Relaxed surfaces of La3ErO6 (R-3)

Miller indices refer to the conventional cell with roughly a = 10.1 Å, c = 11.8 Å. A slab's termination, or an adsorbate's site, needn't be the most stable one. Unless it was free, the lattice is the bulk crystal's, which may come from another functional.

A (21-34) slab (10 Er, 30 La and 60 O atoms), relaxed in r2SCAN:
100
Lattice="7.0281 0 0 0.5094 22.4592 0 0 0 25.5126" pbc="T T F"
La 4.835 3.237 8.033
O 4.497 11.219 7.982
La 0.218 7.134 8.084
O 6.023 13.692 8.106
O 6.59 4.979 8.244
La 3.719 13.537 8.279
O 1.534 21.917 8.312
O 2.773 2.51 8.403
O 2.414 7.503 8.421
Er 6.586 11.652 8.479
O 5.121 1.121 8.595
O 0.23 9.487 8.645
O 4.007 15.769 8.571
O 6.881 18.185 8.568
Er 3.003 0.242 8.652
La 2.745 9.924 8.668
O 1.744 12.09 8.841
La 6.395 15.951 8.847
O 3.967 20.589 8.805
La 1.677 19.657 8.906
La 6.815 0.415 10.008
O 4.329 4.445 10.009
O 5.952 7.101 10.038
La 5.208 19.18 10.014
La 3.476 6.698 10.362
O 1.114 15.326 10.408
Er 6.469 4.917 10.495
O 2.9 18.309 10.497
O 2.281 0.686 10.605
O 3.683 9.201 10.629
O 6.406 11.654 10.601
Er 3.259 16.134 10.613
O 7.231 20.484 10.56
La 2.403 3.096 10.685
O 3.636 13.784 10.674
O 7 2.815 10.819
La 6.184 9.269 10.947
O 5.427 16.703 10.901
O 1.549 5.468 10.985
La 1.369 13.048 11.137
O 4.659 20.205 12.21
O 5.675 0.334 12.274
La 4.874 12.557 12.261
O 0.854 8.745 12.503
La 7.134 16.322 12.48
La 3.765 22.443 12.637
O 3.438 2.498 12.745
O 6.158 5.076 12.696
O 2.615 11.688 12.713
O 3.394 7.205 12.8
Er 3.005 9.446 12.756
O 6.879 13.816 12.817
O 2.571 16.394 12.767
Er 6.773 20.676 12.756
La 2.754 18.909 12.875
La 5.903 2.57 13.033
O 5.155 10.147 13.01
O 7.362 18.558 13.238
La 1.136 6.335 13.252
O 1.859 21.147 13.303
La 4.64 5.844 14.376
O 4.461 13.424 14.528
O 0.582 2.189 14.612
La 6.853 9.623 14.566
O 6.037 16.077 14.694
O 2.373 5.108 14.838
La 3.606 15.796 14.828
Er 2.751 2.758 14.9
O 6.631 7.238 14.911
O 2.326 9.691 14.884
O 3.729 18.207 14.908
O 3.109 0.583 15.015
Er 6.568 13.975 15.018
O 6.316 20.867 14.952
O 4.895 3.566 15.105
La 2.533 12.195 15.151
O 7.085 11.791 15.475
O 1.68 14.448 15.503
La 6.222 18.477 15.505
La 1.311 22.172 15.498
La 4.842 21.695 16.607
La 6.642 2.942 16.666
O 4.265 6.803 16.672
O 2.552 20.763 16.707
La 3.264 8.968 16.845
O 6.156 0.708 16.945
O 2.002 3.123 16.942
O 5.779 9.405 16.868
O 0.888 17.771 16.918
Er 3.006 18.651 16.86
Er 6.451 7.241 17.033
O 3.596 11.389 17.091
O 3.236 16.382 17.11
La 2.291 5.355 17.233
O 4.985 19.434 17.2
O 6.448 13.913 17.268
O 7.014 5.2 17.407
La 5.791 11.758 17.428
O 1.513 7.673 17.531
La 1.174 15.656 17.479

A (0001) slab (12 Er, 36 La and 72 O atoms), relaxed in r2SCAN:
120
Lattice="10.1177 0 0 0 17.5243 0 0 0 27.3635" pbc="T T F"
Er 0.012 0.009 7.801
O 8.41 0.232 8.841
O 1.059 1.356 8.88
O 8.88 4.174 8.911
O 1.984 5.537 8.891
O 9.335 7.68 8.927
O 3.841 13.053 8.856
O 7.069 14.397 8.881
O 0.661 15.947 8.869
O 4.276 16.498 8.867
La 5.922 0.452 9.331
La 1.745 13.641 9.349
La 2.496 3.455 9.372
O 5.797 6.948 9.383
O 3.095 9.005 9.448
O 6.217 10.33 9.355
La 7.524 12.139 9.446
La 6.736 4.922 9.469
La 0.829 9.19 9.551
Er 10.094 5.849 9.814
Er 5.067 14.594 9.777
La 7.416 8.459 10.139
La 9.136 2.331 10.23
La 3.586 6.856 10.175
La 4.119 10.969 10.15
O 1.69 11.523 10.25
La 8.588 15.508 10.21
La 2.511 17.208 10.232
O 3.969 1.521 10.264
O 6.771 2.511 10.314
O 4.416 4.444 10.264
O 9.005 10.414 10.318
O 9.546 13.397 10.295
O 0.82 3.829 10.908
O 2.978 14.908 10.894
O 6.337 16.338 10.879
O 8.128 5.994 10.983
O 1.158 7.365 11.025
O 5.865 12.85 10.974
Er 5.046 2.879 11.719
Er 0.01 11.736 11.704
O 8.92 15.964 12.541
O 1.958 17.285 12.544
O 9.337 1.814 12.566
O 3.843 7.179 12.586
O 7.022 8.491 12.561
O 4.313 10.607 12.561
O 0.669 10.06 13.026
O 3.329 3.115 13.111
O 6.144 4.27 13.072
O 8.387 11.986 13.097
O 1.073 13.083 13.142
O 5.699 1.296 13.168
La 0.958 3.483 13.236
La 7.617 6.23 13.24
La 5.976 12.256 13.239
La 2.55 14.941 13.237
La 6.628 16.614 13.218
La 1.569 7.804 13.277
Er 0 0 13.682
Er 5.059 8.762 13.682
La 3.49 0.91 14.145
La 7.568 2.583 14.126
La 4.142 5.268 14.125
La 8.549 9.72 14.087
La 2.501 11.294 14.123
La 9.159 14.041 14.127
O 9.044 4.441 14.222
O 4.419 16.228 14.195
O 1.731 5.539 14.266
O 9.449 7.465 14.338
O 3.974 13.255 14.291
O 6.789 14.409 14.253
O 8.16 0.24 14.82
O 1.198 1.56 14.822
O 5.805 6.917 14.803
O 3.096 9.033 14.803
O 6.275 10.346 14.778
O 0.78 15.711 14.797
Er 5.071 14.645 15.645
Er 10.108 5.789 15.659
O 8.96 10.159 16.338
O 4.253 4.674 16.39
O 1.99 11.53 16.38
O 3.781 1.187 16.484
O 7.14 2.617 16.47
O 9.297 13.695 16.456
O 1.113 7.111 17.045
O 3.346 15.013 17.05
La 7.607 0.317 17.131
O 0.571 4.127 17.068
O 8.428 6.001 17.114
O 5.702 13.081 17.099
La 0.982 15.193 17.133
O 6.148 16.003 17.1
La 1.529 2.016 17.154
La 5.999 6.555 17.213
La 2.702 9.065 17.224
La 6.532 10.668 17.189
Er 0.023 11.676 17.549
Er 5.05 2.931 17.587
La 9.288 8.334 17.813
La 2.594 5.385 17.918
O 7.023 8.519 17.915
La 3.382 12.602 17.895
La 8.372 3.884 18.015
O 3.901 7.195 18.008
O 4.321 10.576 17.98
La 7.622 14.069 17.991
La 4.196 17.072 18.032
O 0.782 9.844 18.437
O 5.842 1.026 18.497
O 9.457 1.577 18.495
O 3.048 3.127 18.483
O 6.276 4.471 18.507
O 8.133 11.987 18.473
O 1.238 13.351 18.453
O 9.059 16.169 18.483
O 1.708 17.292 18.522
Er 10.106 17.516 19.563

A (11-23) slab (8 Er, 24 La and 48 O atoms), relaxed in r2SCAN with the first 31 atoms held:
80
Lattice="7.0281 0 0 0.2547 15.9394 0 0 0 27.7268" pbc="T T F"
O 6.418 3.752 11.671
O 6.185 15.003 11.871
La 1.385 5.143 12.013
O 3.697 1.227 12.056
O 4.647 12.422 12.123
La 3.759 14.712 12.185
La 6.192 1.402 12.373
Er 6.773 12.961 12.59
La 7.1 8.58 12.807
La 2.759 11.21 12.995
O 2.567 8.755 13.124
O 1.872 13.5 13.056
La 4.879 4.84 13.167
O 0.334 10.919 13.309
O 6.874 6.231 13.509
O 2.612 4.042 13.722
O 0.859 1.089 14.005
Er 3.005 1.838 14.136
O 5.15 2.588 14.267
O 3.652 15.574 14.551
O 6.418 13.385 14.764
O 5.93 8.697 14.964
O 3.697 10.861 15.148
La 1.385 14.776 15.105
O 4.392 6.116 15.216
La 3.505 8.406 15.277
La 6.192 11.036 15.465
Er 6.519 6.655 15.683
La 6.845 2.274 15.9
La 2.504 4.904 16.088
O 1.617 7.194 16.149
O 1.284 13.766 8.014
Er 3.317 14.317 8.404
O 3.807 12.351 8.723
O 6.786 9.986 8.769
O 4.867 15.732 8.821
O 6.09 5.426 8.942
La 1.485 11.507 8.975
La 3.754 5.209 9.142
O 4.023 7.525 9.095
O 4.569 3.033 9.264
La 6.367 7.729 9.294
La 7.016 15.005 9.544
Er 6.687 3.415 9.578
La 2.935 1.573 9.906
O 1.829 3.909 9.909
O 0.302 1.359 10.148
La 5.108 11.085 10.089
O 2.52 15.102 10.217
O 7.064 12.533 10.43
O 2.802 10.338 10.681
O 1.091 7.352 10.955
Er 3.224 8.162 11.026
O 5.386 8.822 11.25
O 3.639 5.891 11.499
O 2.283 2.414 16.206
La 4.897 14.445 16.238
O 7.043 4.594 16.529
O 6.867 15.911 16.601
O 2.635 13.769 16.86
O 0.864 10.805 17.089
Er 3.01 11.499 17.197
O 5.163 12.278 17.362
O 3.413 9.341 17.572
O 6.054 6.972 17.977
O 3.663 4.317 18.066
La 3.261 1.91 18.214
O 5.801 2.352 18.24
La 1.141 8.504 18.29
O 4.535 15.702 18.414
La 5.797 4.675 18.469
Er 6.466 0.237 18.701
La 6.946 11.908 18.976
O 1.531 0.746 19.105
La 4.582 8.408 19.248
O 2.3 12.1 19.207
La 2.592 14.356 19.19
O 0.281 14.225 19.387
O 6.47 9.71 19.551
O 2.554 7.698 19.75

A (21-31) slab (8 Er, 24 La and 48 O atoms), relaxed in r2SCAN with the first 31 atoms held:
80
Lattice="7.0281 0 0 -0.7641 15.4669 0 0 0 28.2353" pbc="T T F"
La 3.505 5.533 11.906
La 1.131 8.455 11.908
Er 3.259 1.295 12.072
La 4.624 9.602 12.237
La 2.25 12.523 12.238
O -0.176 12.83 12.536
La 5.683 14.989 12.469
O 3.188 14.668 12.636
O 1.114 1.147 12.819
O 2.357 10.138 13.047
O 1.617 6.377 13.138
O 6.163 8.082 13.291
Er 6.519 5.899 13.666
O -0.154 3.716 14.041
O 4.392 5.42 14.194
O 3.652 1.66 14.285
O 4.895 10.651 14.513
O 2.057 12.597 14.696
O 5.421 14.434 14.796
La -0.437 12.276 14.863
La 1.385 2.196 15.095
La 2.995 14.741 15.093
Er 2.75 10.503 15.259
La 4.879 3.343 15.424
La 2.504 6.265 15.426
O 0.079 6.572 15.723
La 5.937 8.73 15.656
O 3.443 8.409 15.823
O 0.604 10.355 16.006
O 2.612 3.88 16.234
O 1.872 0.119 16.325
O 4.372 2.283 7.994
O 3.078 14.045 8.143
O 5.231 7.806 8.402
O 2.306 9.626 8.357
La -0.132 9.382 8.549
O 5.678 11.403 8.471
La 3.373 11.699 8.677
La 0.998 14.551 8.82
La 5.005 0.484 9.041
Er 3.139 7.678 9.039
La 2.74 3.36 9.052
La 6.209 5.748 9.29
O 0.434 3.763 9.379
O 3.699 5.505 9.41
O 0.92 7.381 9.594
O 2.765 0.792 9.912
O 1.356 12.577 9.913
O 6.004 14.37 10.02
Er 6.243 12.161 10.477
O -0.385 9.971 10.835
O 4.115 11.663 10.945
O 3.404 7.923 11.126
O 5.387 1.451 11.274
O 2.62 3.373 11.439
O 5.929 5.272 11.544
La 0.081 3.074 11.658
O 6.415 1.829 16.425
Er 6.003 15.108 16.871
O 6.319 12.922 17.166
O 3.875 14.709 17.337
O 3.173 10.896 17.409
O 5.115 4.326 17.673
O 2.404 6.315 17.872
O 5.585 8.361 17.978
La -0.189 5.94 18.247
La 3.205 8.491 18.21
Er 2.935 4.109 18.318
La 0.883 11.549 18.316
La 2.708 0.064 18.631
La 4.352 12.507 18.565
O 0.365 0.373 18.826
La 6.175 2.372 18.791
O 0.849 3.887 18.865
O 3.75 2.144 18.955
O 2.22 13.225 19.205
O 1.373 9.379 19.274
O 5.861 11.027 19.56
Er 6.468 8.923 19.847
O 6.395 6.871 20.18
